Relaxed structures from a DFT study of the gas-phase protolysis Al(CH3)3 + N2H4 → Al(NH2NH)(CH3)2 + CH4

They can include metastable forms and fragments. Learned potentials proposed many of the starting structures.

The reactants' complex (1 Al, 3 C, 13 H and 2 N atoms, singlet), relaxed in ωB97X-D3(BJ):
19
pbc="F F F"
Al 0.438 -0.368 -0.005
C 1.997 0.759 0.428
H 2.403 1.283 -0.456
H 1.76 1.528 1.184
H 2.826 0.157 0.84
C 0.515 -1.456 -1.657
H -0.446 -1.942 -1.906
H 1.253 -2.273 -1.554
H 0.828 -0.874 -2.543
C -0.584 -1.142 1.509
H -0.092 -2.075 1.841
H -0.635 -0.5 2.408
H -1.619 -1.429 1.245
N -0.95 1.043 -0.654
H -0.476 1.689 -1.279
H -1.641 0.529 -1.197
N -1.529 1.796 0.413
H -2.465 2.098 0.167
H -1.585 1.178 1.215
